Relaxed structures from a DFT study of the coincidence interface of Cu(111) with O-terminated α-Al2O3(0001)

They can include metastable forms and reference structures, such as a clean host or a free molecule. Learned potentials proposed many of the starting structures, and made any amorphous part.

A periodic cell (Al32Cu89O60), relaxed in r2SCAN with the first 33 atoms held:
181
Lattice="8.8491 2.1896 0 -6.3208 6.5688 0 -5.0566 1.4597 24.2337" pbc="T T T"
Cu 1.896 1.819 0.539
Cu 5.597 3.849 0.828
Cu -1.713 4.009 0.828
Cu 4.332 6.357 0.828
Cu -0.7 1.778 1.032
Cu 3.159 4.087 1.032
Cu -3.091 6.16 1.032
Cu 4.365 1.782 1.133
Cu 0.694 3.975 1.133
Cu -0.583 6.179 1.132
Cu -5.691 6.268 1.133
Cu 1.888 6.251 1.132
Cu 0.591 8.354 1.132
Al -5.668 4.018 22.467
Al -1.266 5.081 22.467
Al -8.868 7.306 22.467
Al -4.425 8.388 22.482
Al -0.605 2.545 22.691
Al 3.775 3.622 22.691
Al -3.803 5.859 22.691
Al 0.632 6.928 22.712
O 2.323 3.228 23.61
O -3.418 7.313 23.61
O -5.859 8.053 23.61
O -4.718 2.909 23.672
O -0.275 4.017 23.672
O -2.702 4.812 23.672
O -5.242 5.409 23.672
O -8.383 8.684 23.672
O -1.436 9.169 23.672
O -7.062 3.786 23.754
O -7.97 6.215 23.754
O -0.77 6.404 23.754
Cu -3.147 3.302 2.882
Cu 0.642 1.155 3.06
Cu -0.638 3.306 3.072
Cu 1.946 3.29 3.071
Cu 4.449 3.316 3.067
Cu 6.937 3.317 3.076
Cu -4.405 5.474 3.077
Cu -1.882 5.459 3.08
Cu 0.661 5.486 3.149
Cu 3.2 5.511 3.074
Cu -3.182 7.656 3.068
Cu -0.633 7.67 3.147
Cu 1.907 7.7 3.15
Cu -1.877 2.612 5.123
Cu 0.662 2.61 5.136
Cu 3.195 2.585 5.133
Cu -3.14 4.767 5.127
Cu 4.471 4.788 5.115
Cu -4.415 6.973 5.138
Cu -0.61 0.43 5.165
Cu 5.718 2.6 5.159
Cu -0.61 4.786 5.17
Cu 1.944 4.783 5.163
Cu -1.888 6.959 5.159
Cu 0.658 6.976 5.196
Cu 3.189 6.976 5.172
Cu -0.587 1.905 7.225
Cu 1.93 1.889 7.203
Cu -4.383 4.07 7.216
Cu -1.858 4.082 7.23
Cu 0.667 4.082 7.222
Cu 3.211 4.071 7.205
Cu 5.743 4.085 7.205
Cu -5.655 6.272 7.237
Cu -3.135 6.26 7.208
Cu -0.607 6.275 7.23
Cu 1.935 6.261 7.235
Cu -1.85 8.457 7.206
Cu 0.679 8.462 7.232
Cu -3.098 7.772 9.244
Cu -1.819 1.168 9.291
Cu -3.101 3.371 9.295
Cu -0.578 3.367 9.333
Cu 1.92 3.371 9.269
Cu 4.507 3.384 9.265
Cu 3.208 5.547 9.283
Cu -4.373 5.552 9.295
Cu -1.862 5.579 9.299
Cu 0.645 5.567 9.279
Cu 1.952 7.724 9.31
Cu -5.628 7.762 9.317
Cu -0.567 7.763 9.296
Cu -1.846 2.576 11.348
Cu 3.197 2.778 11.264
Cu 1.847 4.864 11.293
Cu -4.247 7.078 11.309
Cu -1.814 7.15 11.345
Cu -5.59 4.822 11.382
Cu -3.068 4.847 11.369
Cu -0.641 4.84 11.378
Cu 4.457 4.883 11.355
Cu -6.796 6.935 11.371
Cu 0.671 7.001 11.409
Cu -0.533 9.236 11.377
Cu 0.676 2.628 11.567
Cu -0.897 1.449 13.421
Cu -3.431 1.839 13.413
Cu -1.704 3.778 13.411
Cu -4.246 4.254 13.424
Cu 2.893 4.451 13.36
Cu -6.836 5.202 13.449
Cu -2.414 6.156 13.423
Cu 0.498 5.161 13.501
Cu -5.077 6.896 13.49
Cu -0.517 7.881 13.451
Cu -2.927 8.554 13.457
O -2.042 2.147 14.828
O -4.708 2.839 14.805
O 2.426 3.198 14.753
O -0.318 3.935 14.792
O -2.766 4.802 14.821
O -5.201 5.379 14.803
O 1.687 5.918 14.799
O -7.916 6.121 14.789
O -0.767 6.457 14.773
O -3.507 7.211 14.792
O -1.457 9.195 14.776
O -5.955 8.06 14.852
Al -5.702 3.972 15.817
Al -1.274 5.086 15.821
Al -8.845 7.267 15.817
Al -4.464 8.404 15.779
Al -0.633 2.539 16.047
Al 3.789 3.611 16.029
Al 0.615 6.907 16.032
Al -3.815 5.821 16.062
O -3.533 1.721 17.025
O 0.894 2.834 17.023
O -1.653 3.718 17.04
O -4.322 4.345 17.033
O 2.772 4.803 17.027
O -6.697 5.005 17.03
O 0.105 5.445 17.032
O -2.272 6.106 17.032
O -4.82 7.01 17.03
O -7.486 7.633 17.044
O -0.391 8.091 17.032
O -3.058 8.72 17.011
Al -3.168 3.26 17.919
Al 1.257 4.364 17.924
Al -6.33 6.547 17.92
Al -1.906 7.648 17.918
Al -5.697 3.997 18.384
Al -1.273 5.094 18.387
Al -8.853 7.28 18.385
Al -4.432 8.375 18.369
O -2.191 2.258 19.247
O -4.53 2.928 19.243
O 2.235 3.354 19.233
O -0.106 4.031 19.248
O -2.782 4.62 19.245
O -5.354 5.538 19.246
O -3.263 7.308 19.234
O -5.942 7.904 19.235
O -1.51 8.998 19.243
O 1.646 5.718 19.254
O -7.693 6.211 19.257
O -0.923 6.636 19.255
Al -0.634 2.54 20.124
Al 3.785 3.633 20.123
Al -3.799 5.829 20.124
Al 0.627 6.92 20.138
Al -3.164 3.274 20.583
Al 1.265 4.365 20.592
Al -6.324 6.562 20.591
Al -1.903 7.651 20.59
O 0.747 2.862 21.432
O -4.76 6.867 21.431
O -2.946 8.854 21.432
O -3.68 1.779 21.461
O -1.609 3.576 21.461
O -4.199 4.47 21.461
O 2.818 4.692 21.457
O -6.839 5.071 21.489
O 0.232 5.561 21.489
O -2.398 6.145 21.458
O -7.379 7.747 21.459
O -0.352 7.952 21.489

A periodic cell (Al32Cu89O60), relaxed in r2SCAN with the first 33 atoms held:
181
Lattice="8.8491 2.1896 0 -6.3208 6.5688 0 -5.0566 1.4597 24.2337" pbc="T T T"
Cu 1.896 1.819 0.539
Cu 5.597 3.849 0.828
Cu -1.713 4.009 0.828
Cu 4.332 6.357 0.828
Cu -0.7 1.778 1.032
Cu 3.159 4.087 1.032
Cu -3.091 6.16 1.032
Cu 4.365 1.782 1.133
Cu 0.694 3.975 1.133
Cu -0.583 6.179 1.132
Cu -5.691 6.268 1.133
Cu 1.888 6.251 1.132
Cu 0.591 8.354 1.132
Al -5.668 4.018 22.467
Al -1.266 5.081 22.467
Al -8.868 7.306 22.467
Al -4.425 8.388 22.482
Al -0.605 2.545 22.691
Al 3.775 3.622 22.691
Al -3.803 5.859 22.691
Al 0.632 6.928 22.712
O 2.323 3.228 23.61
O -3.418 7.313 23.61
O -5.859 8.053 23.61
O -4.718 2.909 23.672
O -0.275 4.017 23.672
O -2.702 4.812 23.672
O -5.242 5.409 23.672
O -8.383 8.684 23.672
O -1.436 9.169 23.672
O -7.062 3.786 23.754
O -7.97 6.215 23.754
O -0.77 6.404 23.754
Cu -3.147 3.256 2.882
Cu 0.642 1.109 3.067
Cu 1.948 3.238 3.06
Cu -0.637 3.259 3.077
Cu 4.452 3.27 3.072
Cu 6.938 3.271 3.08
Cu -4.404 5.428 3.067
Cu -1.879 5.412 3.074
Cu 0.663 5.439 3.15
Cu 3.202 5.463 3.076
Cu -3.175 7.61 3.071
Cu -0.631 7.624 3.149
Cu 1.908 7.652 3.147
Cu -1.881 2.517 5.127
Cu 0.667 2.519 5.138
Cu 3.2 2.493 5.136
Cu -3.14 4.674 5.115
Cu 4.471 4.691 5.123
Cu -4.41 6.881 5.133
Cu 5.72 2.506 5.17
Cu -0.604 4.69 5.172
Cu 1.948 4.684 5.165
Cu -6.93 6.906 5.159
Cu -1.88 6.865 5.164
Cu 0.662 6.882 5.196
Cu 3.191 6.878 5.16
Cu -0.59 1.767 7.208
Cu 1.941 1.755 7.203
Cu -4.384 3.924 7.205
Cu -1.863 3.942 7.216
Cu 0.68 3.943 7.237
Cu 3.213 3.927 7.225
Cu 5.734 3.939 7.23
Cu -5.651 6.124 7.206
Cu -3.131 6.124 7.205
Cu -0.596 6.134 7.236
Cu 1.938 6.121 7.233
Cu -1.849 8.322 7.222
Cu 0.687 8.328 7.231
Cu -5.62 7.548 9.245
Cu -1.816 1.004 9.299
Cu -3.109 3.182 9.295
Cu -0.583 3.193 9.295
Cu 1.957 3.175 9.317
Cu 4.476 3.189 9.332
Cu -4.373 5.345 9.265
Cu -1.851 5.388 9.283
Cu 0.663 5.387 9.31
Cu 3.192 5.362 9.291
Cu 1.956 7.55 9.296
Cu -3.091 7.592 9.269
Cu -0.552 7.599 9.279
Cu 0.676 2.321 11.31
Cu 4.424 4.682 11.348
Cu -6.8 6.747 11.345
Cu -4.243 6.781 11.264
Cu -1.761 6.908 11.293
Cu -1.846 2.416 11.369
Cu -5.634 4.595 11.377
Cu -3.05 4.639 11.356
Cu -0.607 4.612 11.381
Cu 1.826 4.601 11.373
Cu 0.678 6.86 11.409
Cu -0.538 9.075 11.378
Cu 3.209 2.471 11.564
Cu -3.452 1.768 13.411
Cu -1.771 3.735 13.423
Cu -4.272 4.232 13.413
Cu 2.977 4.416 13.419
Cu 0.344 5.502 13.448
Cu -2.641 6.211 13.361
Cu -7.359 7.765 13.422
Cu 0.928 3.132 13.491
Cu -6.816 5.258 13.451
Cu -5.028 7.009 13.456
Cu -0.824 7.928 13.5
O -2.038 2.174 14.82
O -4.701 2.876 14.828
O -0.321 3.994 14.804
O -2.768 4.839 14.805
O -5.209 5.414 14.775
O 1.678 5.976 14.789
O -7.926 6.185 14.773
O -0.771 6.519 14.8
O -3.496 7.239 14.753
O -5.903 8.18 14.794
O -1.485 9.247 14.79
O 2.377 3.307 14.852
Al -5.714 4.017 15.816
Al -1.29 5.132 15.817
Al -8.861 7.31 15.821
Al -4.391 8.413 15.779
Al 3.783 3.649 16.047
Al -3.82 5.852 16.029
Al 0.622 6.952 16.033
Al -0.631 2.574 16.062
O -3.534 1.753 17.039
O 0.901 2.85 17.03
O -1.657 3.751 17.033
O -4.323 4.38 17.025
O 2.773 4.848 17.044
O -6.698 5.043 17.031
O 0.103 5.477 17.03
O -2.278 6.137 17.027
O -4.82 7.038 17.012
O -7.477 7.664 17.031
O -0.389 8.125 17.032
O -3.045 8.748 17.023
Al -3.173 3.294 17.919
Al 1.255 4.389 17.92
Al -6.325 6.576 17.918
Al -1.901 7.668 17.924
Al -5.699 4.018 18.384
Al -1.271 5.116 18.384
Al -8.853 7.305 18.387
Al -4.432 8.4 18.37
O -2.188 2.279 19.245
O -4.529 2.95 19.247
O 2.236 3.375 19.236
O -0.107 4.049 19.246
O -2.779 4.64 19.243
O -5.353 5.559 19.244
O -3.265 7.326 19.233
O -5.941 7.921 19.234
O -1.508 9.015 19.248
O 1.645 5.738 19.257
O -7.693 6.231 19.255
O -0.924 6.654 19.254
Al -0.632 2.556 20.124
Al 3.786 3.649 20.124
Al -3.798 5.845 20.123
Al 0.627 6.936 20.138
Al -3.163 3.284 20.583
Al 1.265 4.376 20.591
Al -6.324 6.572 20.59
Al -1.904 7.662 20.592
O 0.747 2.87 21.432
O -4.76 6.874 21.432
O -2.947 8.861 21.432
O -3.679 1.787 21.461
O -1.61 3.582 21.461
O -4.199 4.478 21.461
O 2.818 4.698 21.459
O -6.838 5.079 21.489
O 0.231 5.568 21.489
O -2.398 6.153 21.458
O -7.38 7.754 21.458
O -0.352 7.957 21.489

A periodic cell (Al32Cu91O60), relaxed in r2SCAN with the first 33 atoms held:
183
Lattice="8.8491 2.1896 0 -6.3208 6.5688 0 -5.0566 1.4597 24.2337" pbc="T T T"
Cu 1.896 1.819 0.539
Cu 5.597 3.849 0.828
Cu -1.713 4.009 0.828
Cu 4.332 6.357 0.828
Cu -0.7 1.778 1.032
Cu 3.159 4.087 1.032
Cu -3.092 6.16 1.032
Cu 4.365 1.782 1.133
Cu 0.694 3.976 1.133
Cu -0.583 6.179 1.132
Cu -5.691 6.268 1.133
Cu 1.888 6.251 1.132
Cu 0.59 8.355 1.132
Al -5.668 4.018 22.467
Al -1.266 5.081 22.467
Al -8.868 7.306 22.467
Al -4.425 8.388 22.482
Al -0.605 2.545 22.691
Al 3.775 3.622 22.691
Al -3.803 5.859 22.691
Al 0.632 6.928 22.712
O 2.323 3.228 23.61
O -3.418 7.313 23.61
O -5.859 8.053 23.61
O -4.718 2.909 23.672
O -0.275 4.017 23.672
O -2.702 4.812 23.672
O -5.243 5.409 23.672
O -8.383 8.684 23.672
O -1.436 9.169 23.672
O -7.062 3.786 23.754
O -7.97 6.215 23.754
O -0.77 6.404 23.754
Cu -3.161 3.279 2.861
Cu 0.628 1.132 3.045
Cu 1.935 3.261 3.045
Cu -3.196 7.634 3.045
Cu -0.652 3.282 3.051
Cu 4.437 3.294 3.051
Cu 6.921 3.295 3.057
Cu -4.418 5.45 3.051
Cu -1.895 5.433 3.057
Cu 0.649 5.462 3.127
Cu 3.19 5.488 3.057
Cu -0.647 7.647 3.127
Cu 1.893 7.676 3.127
Cu 3.167 2.539 5.096
Cu -1.909 2.565 5.081
Cu 0.637 2.56 5.096
Cu 5.688 2.552 5.124
Cu -3.168 4.72 5.081
Cu -0.635 4.736 5.124
Cu 1.918 4.734 5.121
Cu 4.444 4.741 5.081
Cu -6.96 6.949 5.121
Cu -4.437 6.927 5.096
Cu -1.912 6.912 5.121
Cu 3.163 6.927 5.124
Cu 0.632 6.928 5.151
Cu -0.635 1.823 7.153
Cu 1.896 1.819 7.156
Cu -4.424 4.002 7.156
Cu -1.903 4.011 7.156
Cu 0.633 4 7.156
Cu 3.165 4.009 7.153
Cu 5.694 4.013 7.156
Cu -5.682 6.204 7.156
Cu -3.163 6.194 7.153
Cu -0.636 6.196 7.169
Cu 1.9 6.196 7.169
Cu -1.905 8.392 7.156
Cu 0.632 8.392 7.169
Cu -1.899 1.083 9.217
Cu -3.161 3.279 9.214
Cu -0.641 3.258 9.204
Cu 1.894 3.279 9.216
Cu 4.411 3.297 9.204
Cu 0.638 5.444 9.189
Cu -4.402 5.471 9.204
Cu -1.889 5.469 9.217
Cu 3.156 5.474 9.217
Cu -5.688 7.656 9.216
Cu -3.159 7.66 9.216
Cu -0.657 7.665 9.189
Cu 1.914 7.676 9.189
Cu 0.632 6.928 11.13
Cu -0.615 4.67 11.229
Cu -5.638 4.788 11.229
Cu -0.701 9.137 11.229
Cu -1.921 2.532 11.279
Cu 3.166 2.542 11.268
Cu 0.635 2.558 11.268
Cu -3.133 4.726 11.279
Cu 1.895 4.725 11.304
Cu 4.422 4.769 11.279
Cu -6.941 6.934 11.304
Cu -4.434 6.926 11.268
Cu -1.908 6.935 11.304
Cu -0.509 6.057 13.109
Cu 1.957 6.376 13.109
Cu 0.448 8.352 13.109
Cu -4.425 8.388 13.211
Cu -0.657 1.983 13.275
Cu 3.315 3.948 13.275
Cu -3.29 6.094 13.275
Cu -3.186 1.812 13.367
Cu -4.418 4.034 13.367
Cu -1.878 3.99 13.367
Cu 1.026 4.25 13.75
Cu -6.095 6.419 13.75
Cu -1.885 7.926 13.75
O -1.988 2.145 14.826
O -4.729 2.83 14.826
O 2.38 3.221 14.815
O -0.414 3.948 14.842
O -2.765 4.861 14.826
O -5.113 5.323 14.842
O -3.452 7.267 14.815
O -5.881 8.106 14.815
O -1.426 9.324 14.842
O 1.639 5.862 14.886
O -7.798 6.143 14.886
O -0.795 6.589 14.886
Al -5.716 3.962 15.839
Al -1.292 5.151 15.839
Al -8.795 7.293 15.839
Al -4.425 8.388 15.841
Al 0.632 6.928 16.042
Al -0.643 2.566 16.083
Al 3.813 3.644 16.083
Al -3.802 5.816 16.083
O 0.9 2.841 17.041
O -4.812 7.015 17.041
O -3.042 8.739 17.041
O -3.507 1.741 17.062
O -1.656 3.748 17.062
O -4.319 4.347 17.062
O 2.782 4.808 17.07
O -6.684 5.011 17.059
O 0.101 5.464 17.059
O -2.28 6.126 17.07
O -7.456 7.661 17.07
O -0.371 8.12 17.059
Al -3.161 3.279 17.944
Al 1.254 4.379 17.941
Al -6.321 6.552 17.941
Al -1.887 7.664 17.941
Al -5.689 4.004 18.402
Al -1.268 5.106 18.402
Al -8.845 7.296 18.402
Al -4.425 8.388 18.403
O -2.184 2.269 19.266
O -4.524 2.938 19.266
O 2.238 3.365 19.252
O -0.102 4.039 19.262
O -2.774 4.63 19.266
O -5.348 5.548 19.262
O 1.651 5.726 19.272
O -7.686 6.223 19.272
O -0.919 6.646 19.272
O -3.257 7.319 19.252
O -5.934 7.911 19.252
O -1.503 9.008 19.262
Al -0.629 2.548 20.134
Al 3.79 3.641 20.134
Al -3.793 5.837 20.134
Al 0.632 6.928 20.145
Al -3.161 3.279 20.596
Al 1.267 4.372 20.602
Al -6.321 6.567 20.602
Al -1.9 7.657 20.602
O 0.749 2.866 21.438
O -4.758 6.871 21.438
O -2.945 8.858 21.438
O -3.678 1.783 21.469
O -1.607 3.579 21.469
O -4.197 4.475 21.469
O 2.82 4.695 21.466
O -6.837 5.074 21.495
O 0.233 5.565 21.495
O -2.396 6.15 21.466
O -7.377 7.75 21.466
O -0.349 7.956 21.495

A periodic cell (Al32Cu91O60), relaxed in r2SCAN with the first 33 atoms held:
183
Lattice="8.8491 2.1896 0 -6.3208 6.5688 0 -5.0566 1.4597 24.2337" pbc="T T T"
Cu 1.897 1.819 0.539
Cu 5.598 3.849 0.828
Cu -1.712 4.009 0.828
Cu 4.333 6.357 0.828
Cu -0.699 1.778 1.032
Cu 3.159 4.087 1.032
Cu -3.091 6.16 1.032
Cu 4.365 1.782 1.133
Cu 0.694 3.975 1.133
Cu -0.582 6.178 1.132
Cu -5.69 6.268 1.133
Cu 1.889 6.25 1.132
Cu 0.591 8.354 1.132
Al -5.668 4.018 22.467
Al -1.266 5.08 22.467
Al -8.868 7.306 22.467
Al -4.424 8.387 22.482
Al -0.604 2.544 22.691
Al 3.776 3.621 22.691
Al -3.802 5.859 22.691
Al 0.632 6.928 22.712
O 2.324 3.228 23.61
O -3.417 7.313 23.61
O -5.858 8.053 23.61
O -4.717 2.909 23.672
O -0.275 4.016 23.672
O -2.702 4.812 23.672
O -5.242 5.408 23.672
O -8.382 8.683 23.672
O -1.435 9.169 23.672
O -7.062 3.786 23.754
O -7.969 6.215 23.754
O -0.77 6.403 23.754
Cu -3.16 3.278 2.857
Cu 0.627 1.133 3.043
Cu -0.652 3.283 3.048
Cu 1.938 3.26 3.043
Cu 4.439 3.293 3.048
Cu -4.419 5.448 3.048
Cu -3.196 7.631 3.043
Cu 6.922 3.294 3.055
Cu -1.894 5.433 3.055
Cu 0.651 5.462 3.129
Cu 3.19 5.487 3.055
Cu -0.646 7.645 3.129
Cu 1.893 7.676 3.129
Cu 3.174 2.535 5.09
Cu -1.908 2.568 5.073
Cu 0.638 2.567 5.09
Cu 5.693 2.55 5.123
Cu -3.171 4.718 5.073
Cu -0.635 4.741 5.123
Cu 1.922 4.732 5.12
Cu 4.448 4.739 5.073
Cu -4.443 6.923 5.09
Cu -1.914 6.909 5.12
Cu 3.16 6.923 5.123
Cu -6.96 6.953 5.12
Cu 0.632 6.928 5.159
Cu -0.635 1.837 7.143
Cu 1.897 1.819 7.129
Cu -4.425 3.995 7.146
Cu -1.907 4.015 7.146
Cu 3.179 4.001 7.143
Cu 5.701 4.014 7.146
Cu -3.175 6.186 7.143
Cu 0.63 4.019 7.155
Cu -5.697 6.19 7.155
Cu -0.64 6.201 7.179
Cu 1.898 6.189 7.179
Cu -1.885 8.384 7.155
Cu 0.639 8.392 7.179
Cu -1.889 1.094 9.21
Cu -3.16 3.278 9.204
Cu -0.648 3.292 9.193
Cu 1.891 3.286 9.166
Cu 4.445 3.285 9.193
Cu -4.428 5.447 9.193
Cu -1.903 5.471 9.21
Cu 0.619 5.484 9.233
Cu 3.162 5.46 9.21
Cu -5.692 7.649 9.166
Cu 1.889 7.637 9.233
Cu -3.151 7.659 9.166
Cu -0.61 7.661 9.233
Cu 0.616 2.536 11.186
Cu 3.158 2.568 11.186
Cu 1.866 4.752 11.241
Cu -6.949 6.894 11.241
Cu -4.406 6.92 11.186
Cu -1.868 6.947 11.241
Cu -1.922 2.542 11.269
Cu -5.69 4.743 11.276
Cu -3.141 4.718 11.269
Cu -0.626 4.737 11.276
Cu 4.432 4.764 11.269
Cu -0.635 9.113 11.276
Cu 0.632 6.928 11.438
Cu -1.82 1.048 13.239
Cu -0.679 3.193 13.244
Cu 1.834 3.256 13.177
Cu 4.375 3.362 13.244
Cu 3.088 5.423 13.239
Cu -4.327 5.469 13.244
Cu -1.899 5.554 13.239
Cu -5.638 7.615 13.177
Cu -3.148 7.722 13.177
Cu 0.531 5.319 13.481
Cu -6.772 5.454 13.481
Cu -0.71 7.82 13.481
Cu -3.16 3.278 13.711
O -2.016 2.164 14.83
O -4.697 2.845 14.83
O -2.767 4.826 14.83
O 1.751 6.005 14.771
O -7.977 6.168 14.771
O -0.726 6.42 14.771
O 2.403 3.266 14.908
O -0.231 3.973 14.891
O -5.226 5.468 14.891
O -3.423 7.225 14.908
O -5.931 8.102 14.908
O -1.495 9.153 14.891
Al -5.659 4.011 15.844
Al -1.276 5.076 15.844
Al -8.866 7.317 15.844
Al -4.424 8.387 15.827
Al -0.603 2.547 16.072
Al 3.777 3.619 16.072
Al -3.805 5.858 16.072
Al 0.632 6.928 16.056
O -6.692 5.028 17.044
O 0.121 5.462 17.044
O -0.381 8.103 17.044
O -3.533 1.743 17.06
O 0.902 2.83 17.087
O -1.644 3.723 17.06
O -4.303 4.369 17.06
O 2.784 4.84 17.055
O -2.251 6.109 17.055
O -4.803 7.02 17.087
O -7.484 7.645 17.055
O -3.051 8.743 17.087
Al -3.16 3.278 17.943
Al 1.267 4.374 17.937
Al -6.322 6.565 17.937
Al -1.897 7.655 17.937
Al -5.69 4.007 18.402
Al -1.264 5.105 18.402
Al -8.847 7.291 18.402
Al -4.424 8.387 18.403
O -2.185 2.267 19.264
O -4.523 2.94 19.264
O 2.24 3.369 19.265
O -0.101 4.045 19.267
O -2.771 4.628 19.264
O -5.353 5.544 19.267
O 1.652 5.729 19.27
O -7.688 6.221 19.27
O -0.916 6.644 19.27
O -3.253 7.315 19.265
O -5.939 7.909 19.265
O -1.497 9.004 19.267
Al -0.629 2.55 20.132
Al 3.793 3.64 20.132
Al -3.795 5.834 20.132
Al 0.632 6.928 20.145
Al -3.16 3.278 20.594
Al 1.27 4.37 20.601
Al -6.321 6.569 20.601
Al -1.901 7.654 20.601
O 0.749 2.867 21.444
O -4.758 6.869 21.444
O -2.942 8.857 21.444
O -3.677 1.784 21.471
O -1.607 3.578 21.471
O -4.195 4.473 21.471
O 2.821 4.696 21.47
O -6.837 5.076 21.499
O 0.235 5.564 21.499
O -2.394 6.148 21.47
O -7.378 7.749 21.47
O -0.35 7.954 21.499

A slab (Al32Cu90O60), relaxed in r2SCAN with the first 33 atoms held:
182
Lattice="8.8491 2.1896 0 -6.3208 6.5688 0 0 0 35.9027" pbc="T T F"
Al 1.896 1.819 14.19
Al 6.302 2.927 14.174
Al -1.266 5.081 14.174
Al 3.181 6.208 14.174
Al -0.605 2.545 14.399
Al 3.775 3.622 14.399
Al -3.803 5.859 14.399
Al 0.632 6.928 14.419
O 2.903 0.744 15.317
O 0.462 1.484 15.317
O 2.323 3.228 15.317
O 4.885 2.6 15.379
O -0.275 4.017 15.379
O 6.787 4.305 15.379
O -2.702 4.812 15.379
O 4.132 5.099 15.379
O 3.607 7.598 15.379
O 7.2 1.836 15.461
O 1.787 5.976 15.461
O -0.77 6.404 15.461
Cu 5.689 5.468 16.48
Cu 0.541 5.309 16.769
Cu 2.08 7.658 16.769
Cu -0.724 7.817 16.769
Cu 7.022 3.241 16.973
Cu 3.093 5.427 16.973
Cu -1.898 5.547 16.973
Cu 0.682 1.07 17.073
Cu 3.152 1.142 17.073
Cu -0.692 3.242 17.074
Cu 1.855 3.245 17.073
Cu 4.422 3.349 17.074
Cu -4.363 5.435 17.074
O -3.725 4.332 5.606
O 4.138 5.756 6.205
O -0.789 3.37 6.378
O -0.118 5.982 6.352
O 0.676 1.385 6.456
O 3.114 3.207 6.48
O 1.293 5.554 6.524
O -4.467 6.939 6.463
O -1.96 2.461 6.591
O 4.541 2.615 6.573
O -2.947 5.088 6.596
O 0.82 8.276 6.553
Al 6.333 3.033 7.227
Al 2.83 6.121 7.348
Al 2.047 1.95 7.391
Al -1.265 4.922 7.357
Al 0.49 7.052 7.78
Al -0.566 2.43 7.924
Al -3.874 5.896 7.956
Al 3.882 3.587 8.071
O 0.989 2.91 8.623
O -2.224 6.159 8.621
O 2.163 7.229 8.621
O 5.419 4.007 8.688
O 2.782 4.837 8.664
O 4.499 6.567 8.743
O 5.853 1.594 8.781
O 3.26 2.113 8.796
O 7.697 3.22 8.765
O -1.607 3.739 8.771
O 0.093 5.468 8.759
O 1.492 0.488 8.881
Al -3.138 3.327 9.636
Al 1.253 4.405 9.632
Al -1.889 7.624 9.686
Al 2.508 8.733 9.663
Al 6.322 2.909 10.046
Al -1.233 5.105 10.05
Al 3.185 6.214 10.049
Al 1.89 1.797 10.118
O 4.815 2.453 10.949
O 2.251 3.375 10.91
O -0.086 4.032 10.943
O 6.662 4.461 10.941
O -2.765 4.653 10.924
O 4.326 5.122 10.912
O 1.669 5.741 10.917
O 1.155 8.4 10.947
O 0.368 1.36 10.96
O -0.919 6.632 10.965
O -3.247 7.306 10.968
O 3.487 7.73 10.958
Al -0.641 2.555 11.842
Al 3.795 3.647 11.837
Al -3.796 5.828 11.844
Al 0.637 6.923 11.843
Al 8.843 2.192 12.313
Al 1.269 4.367 12.299
Al 5.692 5.463 12.287
Al -1.899 7.656 12.321
O 3.371 2.294 13.13
O 0.75 2.866 13.131
O -4.197 4.47 13.15
O 2.824 4.699 13.144
O -4.758 6.868 13.133
O -1.065 1.184 13.16
O -1.606 3.583 13.153
O 5.17 3.974 13.158
O 0.236 5.565 13.178
O -2.396 6.144 13.165
O 2.011 7.261 13.186
O -0.345 7.955 13.187
Cu 0.632 6.928 18.816
Cu -1.93 2.523 18.998
Cu 5.695 2.53 19.005
Cu 8.218 2.516 19.012
Cu -3.122 4.722 18.999
Cu -0.619 4.754 19.005
Cu 1.866 4.754 19.012
Cu 4.419 4.78 18.999
Cu -1.868 6.946 19.012
Cu 3.14 6.932 19.005
Cu 0.618 2.539 19.084
Cu 3.158 2.566 19.084
Cu -4.409 6.922 19.084
Cu -0.649 1.803 21.089
Cu 1.896 1.819 21.126
Cu 4.426 1.813 21.094
Cu 6.942 1.8 21.05
Cu -1.886 3.997 21.059
Cu 0.636 4.013 21.095
Cu 3.154 4.031 21.089
Cu 5.673 4.005 21.059
Cu -5.695 6.199 21.094
Cu -3.139 6.192 21.09
Cu -0.611 6.199 21.051
Cu 1.884 6.217 21.051
Cu 4.429 6.213 21.059
Cu -0.625 3.281 23.137
Cu 4.422 3.271 23.136
Cu 6.939 3.273 23.132
Cu -4.432 5.474 23.137
Cu -1.886 5.459 23.132
Cu 0.645 5.474 23.147
Cu 3.161 5.483 23.132
Cu 5.688 5.468 23.117
Cu -0.634 7.643 23.146
Cu 1.883 7.667 23.146
Cu 0.621 1.095 23.158
Cu 3.16 1.077 23.158
Cu 1.906 3.285 23.158
Cu 3.17 2.524 25.206
Cu 5.695 2.528 25.2
Cu -1.882 2.57 25.173
Cu 0.648 2.57 25.206
Cu 8.206 2.574 25.217
Cu -3.188 4.741 25.173
Cu 1.921 4.735 25.218
Cu 4.433 4.715 25.173
Cu -0.62 4.754 25.201
Cu -4.451 6.932 25.206
Cu -1.913 6.906 25.218
Cu 0.631 6.928 25.23
Cu 3.138 6.933 25.201
Cu 5.795 4.007 27.204
Cu -1.955 4.103 27.206
Cu 4.365 6.104 27.206
Cu 1.897 1.819 27.286
Cu 4.468 1.797 27.271
Cu 7.014 1.831 27.292
Cu -0.586 1.925 27.27
Cu 3.224 3.915 27.27
Cu 0.626 4.056 27.272
Cu 1.874 6.141 27.293
Cu -5.728 6.175 27.272
Cu -3.274 6.187 27.272
Cu -0.67 6.245 27.292
Cu 3.304 2.288 29.324
Cu 0.804 2.8 29.323
Cu 2.766 4.94 29.349
Cu 0.309 5.421 29.335
Cu -2.146 6.097 29.35
Cu -4.714 6.943 29.323
Cu 2.117 7.396 29.335
Cu -0.504 7.979 29.336
Cu 7.633 3.192 29.353
Cu -1.632 3.484 29.43
Cu 5.122 4.06 29.434
Cu -4.074 4.488 29.428
